Relaxed structures: I-42d AgInS2(101) on P63/mmc MoSe2(0001)

2 cells of AgInS2(101) on 8 of MoSe2(0001), with [010] along [1-100]; the film is strained by +4.5% and −2.5% in the plane and −0.7% along its normal. The learned potential PET-MAD placed the film on the substrate, for up to three pairs of terminations. DFT then relaxed up to 6 Å on each side of the interface, with the rest of the substrate held and the rest of the film rigid, and the same atoms of each slab alone.

The strained slab of I-42d AgInS2(101) alone (20 Ag, 20 In and 40 S atoms), relaxed in r2SCAN+rVV10:
80
Lattice="0 5.733 0 -13.2399 0 0 0 0 38.4" pbc="T T F"
S -10.232 0.563 6.864
S -3.608 3.429 6.865
Ag -2.136 1.692 7.469
Ag -8.755 4.559 7.466
Ag -4.995 1.921 8.214
Ag -11.611 4.785 8.217
S -0.839 0.011 8.523
S -7.459 2.878 8.521
In -9.567 1.543 8.993
In -2.946 4.408 8.996
S -4.901 0.043 9.797
S -11.518 2.911 9.802
In -0.314 1.599 10.38
In -6.934 4.465 10.381
S -8.851 0.18 10.97
S -2.233 3.045 10.972
Ag -4.258 1.694 11.655
Ag -10.872 4.567 11.659
S -12.903 0.207 12.319
S -6.283 3.073 12.319
Ag -8.311 1.667 12.985
Ag -1.692 4.533 12.985
S -3.739 0.157 13.653
S -10.358 3.023 13.653
In -12.319 1.619 14.27
In -5.699 4.486 14.27
S -7.693 0.095 14.907
S -1.073 2.962 14.907
In -3.073 1.62 15.533
In -9.693 4.487 15.533
S -11.657 0.152 16.148
S -5.037 3.019 16.148
Ag -7.094 1.683 16.825
Ag -0.474 4.549 16.825
S -2.511 0.207 17.487
S -9.131 3.073 17.487
Ag -11.159 1.667 18.153
Ag -4.539 4.533 18.153
S -6.586 0.157 18.821
S -13.206 3.023 18.821
In -1.926 1.619 19.438
In -8.546 4.486 19.438
S -10.54 0.095 20.076
S -3.92 2.962 20.076
In -5.92 1.62 20.701
In -12.54 4.487 20.701
S -1.264 0.152 21.317
S -7.884 3.019 21.317
Ag -9.941 1.683 21.993
Ag -3.321 4.549 21.993
S -5.358 0.207 22.656
S -11.978 3.073 22.656
Ag -0.766 1.667 23.321
Ag -7.386 4.533 23.321
S -9.433 0.157 23.989
S -2.813 3.023 23.989
In -4.773 1.619 24.607
In -11.393 4.486 24.607
S -0.147 0.095 25.244
S -6.767 2.962 25.244
In -8.767 1.62 25.87
In -2.147 4.487 25.87
S -4.112 0.152 26.485
S -10.731 3.019 26.485
Ag -12.807 1.69 27.194
Ag -6.187 4.557 27.194
S -8.164 0.249 27.837
S -1.544 3.115 27.837
Ag -3.354 1.43 28.571
Ag -9.973 4.297 28.571
S -12.078 0.018 29.003
S -5.458 2.885 29.003
In -7.504 1.632 29.831
In -0.884 4.498 29.831
In -11.547 2.002 30.315
In -4.927 4.869 30.315
S -2.75 0.152 30.654
S -9.37 3.019 30.654
S -6.74 0.08 31.536
S -0.12 2.946 31.536

The interface (20 Ag, 20 In, 32 Mo, 40 S and 64 Se atoms), relaxed in r2SCAN+rVV10:
176
Lattice="0 5.733 0 -13.2399 0 0 0 0 64" pbc="T T F"
Se -11.58 0.955 6.722
Se -8.27 0.955 6.722
Se -4.96 0.955 6.722
Se -1.65 0.955 6.722
Se -13.235 3.822 6.722
Se -9.925 3.822 6.722
Se -6.615 3.822 6.722
Se -3.305 3.822 6.722
Mo -13.237 1.91 8.377
Mo -9.927 1.91 8.377
Mo -6.617 1.91 8.377
Mo -3.307 1.91 8.377
Mo -11.582 4.777 8.377
Mo -8.272 4.777 8.377
Mo -4.962 4.777 8.377
Mo -1.652 4.777 8.377
Se -11.582 0.954 10.026
Se -8.272 0.954 10.026
Se -4.962 0.954 10.026
Se -1.653 0.954 10.026
Se -13.237 3.821 10.026
Se -9.928 3.821 10.026
Se -6.617 3.821 10.026
Se -3.307 3.821 10.026
Se -9.93 1.911 13.311
Se -6.62 1.911 13.311
Se -3.31 1.911 13.311
Se 0 1.911 13.311
Se -11.585 4.777 13.311
Se -8.275 4.777 13.311
Se -4.965 4.777 13.311
Se -1.655 4.777 13.311
Mo -11.585 0.956 14.97
Mo -8.275 0.956 14.97
Mo -4.965 0.956 14.97
Mo -1.655 0.956 14.97
Mo -9.93 3.822 14.97
Mo -6.62 3.822 14.97
Mo -3.31 3.822 14.97
Mo 0 3.822 14.97
Se -9.93 1.911 16.629
Se -6.62 1.911 16.629
Se -3.31 1.911 16.629
Se 0 1.911 16.629
Se -11.585 4.777 16.629
Se -8.275 4.777 16.629
Se -4.965 4.777 16.629
Se -1.655 4.777 16.629
Se -11.585 0.956 19.874
Se -8.275 0.956 19.874
Se -4.965 0.956 19.874
Se -1.655 0.956 19.874
Se -9.93 3.822 19.874
Se -6.62 3.822 19.874
Se -3.31 3.822 19.874
Se 0 3.822 19.874
Mo -9.93 1.911 21.533
Mo -6.62 1.911 21.533
Mo -3.31 1.911 21.533
Mo 0 1.911 21.533
Mo -11.585 4.777 21.533
Mo -8.275 4.777 21.533
Mo -4.965 4.777 21.533
Mo -1.655 4.777 21.533
Se -11.585 0.956 23.192
Se -8.275 0.956 23.192
Se -4.965 0.956 23.192
Se -1.655 0.956 23.192
Se -9.93 3.822 23.192
Se -6.62 3.822 23.192
Se -3.31 3.822 23.192
Se 0 3.822 23.192
Se -9.942 1.856 26.468
Se -6.637 1.861 26.458
Se -3.323 1.874 26.459
Se -0.006 1.87 26.466
Se -11.603 4.729 26.464
Se -8.292 4.729 26.457
Se -4.975 4.735 26.459
Se -1.666 4.738 26.466
Mo -11.596 0.901 28.126
Mo -8.285 0.903 28.126
Mo -4.979 0.912 28.115
Mo -1.668 0.923 28.117
Mo -9.947 3.77 28.116
Mo -6.632 3.775 28.11
Mo -3.325 3.781 28.122
Mo -0.013 3.779 28.129
Se -9.941 1.861 29.786
Se -6.628 1.87 29.77
Se -3.329 1.868 29.777
Se -0.006 1.861 29.776
Se -11.595 4.724 29.786
Se -8.29 4.711 29.761
Se -4.982 4.738 29.777
Se -1.674 4.755 29.768
S -7.811 0.475 32.749
S -1.27 3.192 32.675
S -11.926 0.244 33.459
S -5.328 3.108 33.46
In -9.784 1.326 33.766
In -3.162 4.144 33.77
In -0.557 1.592 34.356
In -7.177 4.492 34.351
S -2.613 0.348 35.143
S -9.245 3.269 35.139
Ag -4.724 1.817 35.527
Ag -11.375 4.703 35.554
S -6.495 0.141 36.328
S -13.121 2.996 36.318
Ag -8.462 1.613 36.946
Ag -1.845 4.449 36.975
S -10.533 0.225 37.64
S -3.924 3.076 37.636
In -12.474 1.63 38.27
In -5.854 4.496 38.27
S -1.228 0.287 38.907
S -7.848 3.154 38.907
In -3.228 1.629 39.533
In -9.848 4.495 39.533
S -5.192 0.23 40.148
S -11.812 3.097 40.148
Ag -7.249 1.567 40.825
Ag -0.629 4.433 40.825
S -9.286 0.176 41.488
S -2.666 3.043 41.488
Ag -11.314 1.583 42.153
Ag -4.694 4.449 42.153
S -0.121 0.226 42.821
S -6.741 3.092 42.821
In -2.081 1.63 43.438
In -8.701 4.496 43.438
S -4.075 0.287 44.076
S -10.695 3.154 44.076
In -6.075 1.629 44.702
In -12.695 4.495 44.702
S -8.039 0.23 45.317
S -1.419 3.097 45.317
Ag -10.096 1.567 45.993
Ag -3.477 4.433 45.993
S -12.133 0.176 46.656
S -5.513 3.043 46.656
Ag -0.921 1.583 47.322
Ag -7.541 4.449 47.322
S -2.968 0.226 47.99
S -9.588 3.092 47.99
In -4.928 1.63 48.607
In -11.548 4.496 48.607
S -6.923 0.287 49.244
S -0.303 3.154 49.244
In -8.922 1.629 49.87
In -2.302 4.495 49.87
S -10.887 0.23 50.485
S -4.267 3.097 50.485
Ag -12.944 1.567 51.161
Ag -6.324 4.433 51.161
S -1.74 0.176 51.824
S -8.36 3.043 51.824
Ag -3.768 1.583 52.49
Ag -10.388 4.449 52.49
S -5.766 0.198 53.167
S -12.386 3.064 53.167
In -7.692 1.641 53.749
In -1.072 4.507 53.749
S -9.715 0.326 54.367
S -3.095 3.193 54.367
In -11.676 1.701 55.144
In -5.056 4.567 55.144
S -0.544 0.363 55.607
S -7.164 3.23 55.607
Ag -2.999 1.313 55.949
Ag -9.619 4.179 55.949
Ag -5.878 1.548 56.672
Ag -12.498 4.414 56.672
S -11.025 2.677 57.28
S -4.405 5.544 57.28

The strained slab of I-42d AgInS2(101) alone (20 Ag, 20 In and 40 S atoms), relaxed in r2SCAN+rVV10:
80
Lattice="0 5.733 0 -13.2399 0 0 0 0 38.4" pbc="T T F"
S -7.916 0.3 6.865
S -1.295 3.171 6.865
S -11.9 0.227 7.74
S -5.28 3.095 7.74
In -9.726 1.248 8.087
In -3.108 4.118 8.089
In -0.525 1.617 8.569
In -7.147 4.484 8.57
S -2.565 0.358 9.409
S -9.185 3.223 9.409
Ag -4.678 1.81 9.819
Ag -11.298 4.674 9.818
S -6.48 0.13 10.563
S -13.101 2.995 10.563
Ag -8.461 1.544 11.223
Ag -1.841 4.412 11.222
S -10.54 0.221 11.908
S -3.92 3.088 11.909
In -12.488 1.623 12.525
In -5.868 4.49 12.525
S -1.242 0.281 13.163
S -7.862 3.148 13.163
In -3.242 1.623 13.789
In -9.862 4.489 13.789
S -5.206 0.224 14.404
S -11.826 3.091 14.404
Ag -7.263 1.56 15.08
Ag -0.643 4.427 15.08
S -9.3 0.17 15.743
S -2.68 3.036 15.743
Ag -11.328 1.576 16.409
Ag -4.708 4.443 16.409
S -0.135 0.219 17.077
S -6.755 3.086 17.077
In -2.095 1.623 17.694
In -8.715 4.49 17.694
S -4.09 0.281 18.331
S -10.709 3.148 18.331
In -6.089 1.623 18.957
In -12.709 4.489 18.957
S -8.053 0.224 19.572
S -1.433 3.091 19.572
Ag -10.111 1.56 20.248
Ag -3.491 4.427 20.248
S -12.147 0.17 20.911
S -5.527 3.036 20.911
Ag -0.935 1.576 21.577
Ag -7.555 4.443 21.577
S -2.982 0.219 22.245
S -9.602 3.086 22.245
In -4.942 1.623 22.862
In -11.562 4.49 22.862
S -6.937 0.281 23.5
S -0.317 3.148 23.5
In -8.937 1.623 24.125
In -2.316 4.489 24.125
S -10.901 0.224 24.741
S -4.281 3.091 24.741
Ag -12.958 1.56 25.417
Ag -6.338 4.427 25.417
S -1.755 0.17 26.08
S -8.374 3.036 26.08
Ag -3.783 1.576 26.745
Ag -10.402 4.443 26.745
S -5.781 0.192 27.422
S -12.4 3.058 27.422
In -7.706 1.634 28.005
In -1.087 4.501 28.005
S -9.729 0.32 28.622
S -3.109 3.187 28.622
In -11.69 1.695 29.4
In -5.07 4.561 29.4
S -0.558 0.357 29.863
S -7.178 3.223 29.863
Ag -3.013 1.307 30.204
Ag -9.633 4.173 30.204
Ag -5.893 1.542 30.927
Ag -12.512 4.408 30.927
S -11.039 2.671 31.535
S -4.419 5.537 31.535
